Relaxed surfaces of Ta13O33 (C2)

Miller indices refer to the conventional cell with roughly a = 22.4 Å, b = 3.8 Å, c = 17.8 Å, beta = 123.4°. A slab's termination, or an adsorbate's site, needn't be the most stable one. Unless it was free, the lattice is the bulk crystal's, which may come from another functional.

A (10-1) slab with CH3 added as an adsorbate (CH3O66Ta26, net moment 1 μB), relaxed in r2SCAN with the first 22 atoms held:
96
Lattice="7.6298 0 0 0 19.505 0 0 0 26.4952" pbc="T T F"
O 1.903 4.449 5.872
O 5.718 4.449 5.872
Ta 3.811 4.163 6.457
Ta 7.626 4.163 6.457
O 0.002 2.44 6.802
O 3.817 2.44 6.802
O 1.917 0.539 7.288
O 5.732 0.537 7.288
Ta 0.011 0.463 7.829
Ta 3.826 0.463 7.829
O 3.804 5.01 8.06
O 7.619 5.01 8.06
O 0.012 18.162 8.15
O 3.826 18.162 8.15
O 1.922 16.246 8.607
O 5.737 16.246 8.607
Ta 0.012 16.353 9.104
Ta 3.827 16.353 9.104
O 0.015 1.245 9.453
O 3.83 1.245 9.453
O 0.021 14.491 9.571
O 3.835 14.491 9.571
O 1.906 5.812 9.831
O 5.721 5.966 9.769
Ta 3.839 5.467 10.067
Ta 7.607 5.467 10.067
O 1.924 12.683 10.44
O 5.739 12.681 10.438
O 3.966 3.819 10.671
O 7.488 3.818 10.67
Ta 0.015 13.026 10.808
Ta 3.831 13.026 10.808
O 0.006 16.988 10.806
O 3.831 16.988 10.806
O 1.917 2.159 11.197
Ta 0.036 1.805 11.371
Ta 3.798 1.805 11.371
O 5.732 1.901 11.471
O 0.001 6.475 11.734
O 3.815 6.476 11.733
O 0.016 11.23 11.784
O 3.83 11.23 11.784
O 0.206 0.087 11.986
O 3.628 0.087 11.985
O 0.009 13.973 12.345
O 3.834 13.973 12.345
O 5.734 17.887 12.543
O 1.919 17.548 12.678
Ta 0.014 17.75 12.674
Ta 3.826 17.75 12.674
O 0.184 2.679 13.207
O 3.651 2.676 13.209
Ta 0.004 6.875 13.547
Ta 3.818 6.875 13.547
Ta 0.008 10.72 13.544
Ta 3.832 10.721 13.544
O 0.002 8.759 13.742
O 3.83 8.759 13.74
O 3.98 16.164 13.782
O 7.487 16.164 13.782
O 1.913 6.898 13.876
O 5.728 6.883 13.872
O 1.919 10.548 13.944
O 5.734 10.602 13.944
Ta 0.002 14.355 14.309
Ta 3.839 14.355 14.309
O 0.066 12.349 14.512
O 3.772 12.35 14.512
O 1.92 14.353 14.516
O 0.023 18.775 14.472
O 3.813 18.775 14.472
O 3.809 5.238 14.649
O 5.735 14.163 14.595
O 0.021 5.239 14.652
Ta 3.861 3.35 14.854
Ta 7.6 3.35 14.853
O 5.731 3.39 15.148
O 1.916 3.638 15.619
O 0.065 1.782 16.023
O 3.771 1.782 16.024
Ta 0.016 19.392 16.149
Ta 3.82 19.392 16.149
O 0.018 14.913 16.344
O 3.82 14.913 16.344
H 1.906 5.464 16.597
O 1.918 19.35 16.641
O 5.733 19.408 16.609
C 1.916 4.399 16.83
O 3.847 17.611 17.267
O 7.619 17.611 17.267
H 1.044 4.133 17.435
H 2.801 4.148 17.424
Ta 0.009 15.911 17.81
Ta 3.829 15.911 17.81
O 1.919 15.715 18.438
O 5.734 15.695 18.442

A (10-1) slab with CH3 added as an adsorbate (CH3O66Ta26, net moment 1 μB), relaxed in r2SCAN with the first 22 atoms held:
96
Lattice="7.6298 0 0 0 19.505 0 0 0 26.4952" pbc="T T F"
O 1.903 4.449 5.872
O 5.718 4.449 5.872
Ta 3.811 4.163 6.457
Ta 7.626 4.163 6.457
O 0.002 2.44 6.802
O 3.817 2.44 6.802
O 1.917 0.539 7.288
O 5.732 0.537 7.288
Ta 0.011 0.463 7.829
Ta 3.826 0.463 7.829
O 3.804 5.01 8.06
O 7.619 5.01 8.06
O 0.012 18.162 8.15
O 3.826 18.162 8.15
O 1.922 16.246 8.607
O 5.737 16.246 8.607
Ta 0.012 16.353 9.104
Ta 3.827 16.353 9.104
O 0.015 1.245 9.453
O 3.83 1.245 9.453
O 0.021 14.491 9.571
O 3.835 14.491 9.571
O 5.722 5.809 9.829
O 1.908 5.954 9.762
Ta 0.027 5.457 10.048
Ta 3.794 5.456 10.069
O 1.927 12.666 10.417
O 5.741 12.664 10.412
O 0.148 3.817 10.672
O 3.679 3.802 10.656
Ta 0.018 13.02 10.785
Ta 3.835 13.006 10.788
O 0.016 16.992 10.802
O 3.821 16.987 10.804
O 5.735 2.16 11.25
Ta 3.846 1.812 11.397
Ta 7.622 1.811 11.387
O 1.916 1.852 11.379
O 3.808 6.446 11.741
O 0.012 6.495 11.699
O 0.017 11.224 11.756
O 3.835 11.203 11.779
O 4.024 0.08 12.004
O 7.445 0.096 12.039
O 3.836 13.939 12.332
O 0.017 13.954 12.329
O 1.918 17.864 12.544
O 5.734 17.522 12.671
Ta 0.006 17.748 12.665
Ta 3.828 17.753 12.675
O 0 2.728 13.206
O 3.831 2.691 13.207
Ta 0.002 6.925 13.493
Ta 0.027 10.736 13.516
Ta 3.82 10.679 13.536
Ta 3.823 6.832 13.562
O 7.586 8.761 13.654
O 5.754 6.768 13.815
O 1.893 6.89 13.816
O 3.873 8.718 13.8
O 0.17 16.143 13.771
O 3.674 16.134 13.768
O 1.914 10.552 13.908
O 5.742 10.559 13.944
Ta 3.819 14.339 14.291
Ta 0.024 14.351 14.291
O 3.877 12.308 14.501
O 7.592 12.335 14.506
O 5.737 14.317 14.492
O 3.84 18.724 14.486
O 7.624 18.684 14.498
O 1.922 14.119 14.558
O 3.776 5.268 14.695
Ta 0.004 3.246 14.931
Ta 3.824 3.35 14.893
O 0.074 5.371 14.945
O 1.897 3.452 15.315
O 5.748 3.516 15.296
O 3.847 1.717 16.011
O 7.613 1.67 15.992
C 0.531 5.902 16.196
Ta 0.006 19.283 16.176
Ta 3.829 19.351 16.164
H 1.617 5.845 16.251
H 0.205 6.944 16.298
O 0.011 14.852 16.332
O 3.83 14.862 16.327
O 1.914 19.31 16.636
O 5.734 19.286 16.662
H 0.074 5.345 17.019
O 0.021 17.524 17.305
O 3.815 17.54 17.291
Ta 0.013 15.817 17.822
Ta 3.825 15.838 17.812
O 1.919 15.604 18.443
O 5.734 15.613 18.44

A (10-1) slab with CH3 added as an adsorbate (CH3O66Ta26, net moment 1 μB), relaxed in r2SCAN with the first 22 atoms held:
96
Lattice="7.6298 0 0 0 19.505 0 0 0 26.4952" pbc="T T F"
O 1.903 4.449 5.872
O 5.718 4.449 5.872
Ta 3.811 4.163 6.457
Ta 7.626 4.163 6.457
O 0.002 2.44 6.802
O 3.817 2.44 6.802
O 1.917 0.539 7.288
O 5.732 0.537 7.288
Ta 0.011 0.463 7.829
Ta 3.826 0.463 7.829
O 3.804 5.01 8.06
O 7.619 5.01 8.06
O 0.012 18.162 8.15
O 3.826 18.162 8.15
O 1.922 16.246 8.607
O 5.737 16.246 8.607
Ta 0.012 16.353 9.104
Ta 3.827 16.353 9.104
O 0.015 1.245 9.453
O 3.83 1.245 9.453
O 0.021 14.491 9.571
O 3.835 14.491 9.571
O 5.724 5.798 9.838
O 1.903 5.968 9.77
Ta 0.03 5.45 10.046
Ta 3.793 5.461 10.072
O 1.919 12.688 10.407
O 5.746 12.685 10.415
O 0.174 3.799 10.642
O 3.665 3.82 10.683
Ta 0.02 13.006 10.78
Ta 3.833 13.016 10.791
O 0.017 16.988 10.804
O 3.824 16.977 10.808
O 5.732 2.187 11.235
O 1.917 1.828 11.376
Ta 3.851 1.783 11.399
Ta 7.621 1.844 11.377
O 0.02 11.149 11.63
O 7.628 6.419 11.733
O 3.813 6.5 11.732
O 3.82 11.212 11.722
O 4.052 0.059 11.987
O 7.394 0.091 11.956
O 3.829 13.936 12.341
O 0.025 13.826 12.408
O 1.921 17.895 12.535
Ta 0.024 17.832 12.635
O 5.747 17.498 12.694
Ta 3.853 17.717 12.688
O 0.005 2.636 13.213
O 3.833 2.641 13.212
Ta 0.014 10.647 13.392
Ta 7.629 6.837 13.527
Ta 3.82 6.89 13.548
Ta 3.825 10.732 13.497
O 0.062 8.76 13.574
O 3.773 8.782 13.794
O 5.749 10.521 13.753
O 1.893 10.673 13.816
O 3.645 16.114 13.761
O 0.203 16.192 13.782
O 1.904 6.927 13.907
O 5.735 6.982 13.892
Ta 3.818 14.307 14.314
Ta 0.04 14.459 14.281
O 3.924 12.319 14.513
O 5.752 14.358 14.501
O 3.844 18.72 14.475
O 7.629 18.767 14.463
O 7.627 5.245 14.591
O 3.832 5.266 14.581
O 1.902 14.104 14.577
O 7.512 12.225 14.675
Ta 0.011 3.322 14.888
Ta 3.827 3.338 14.877
O 1.917 3.497 15.295
O 5.733 3.492 15.307
O 0.013 1.729 16.035
O 3.824 1.721 16.001
C 7.187 11.836 16.007
H 7.116 10.746 16.089
Ta 3.83 19.354 16.15
Ta 0.011 19.36 16.154
H 6.219 12.259 16.284
O 0.015 14.881 16.343
O 3.829 14.851 16.345
O 1.92 19.312 16.622
O 5.734 19.319 16.638
H 0.34 12.183 16.685
O 3.828 17.549 17.272
O 0.012 17.565 17.284
Ta 0.013 15.871 17.822
Ta 3.828 15.856 17.814
O 1.92 15.647 18.445
O 5.736 15.644 18.444
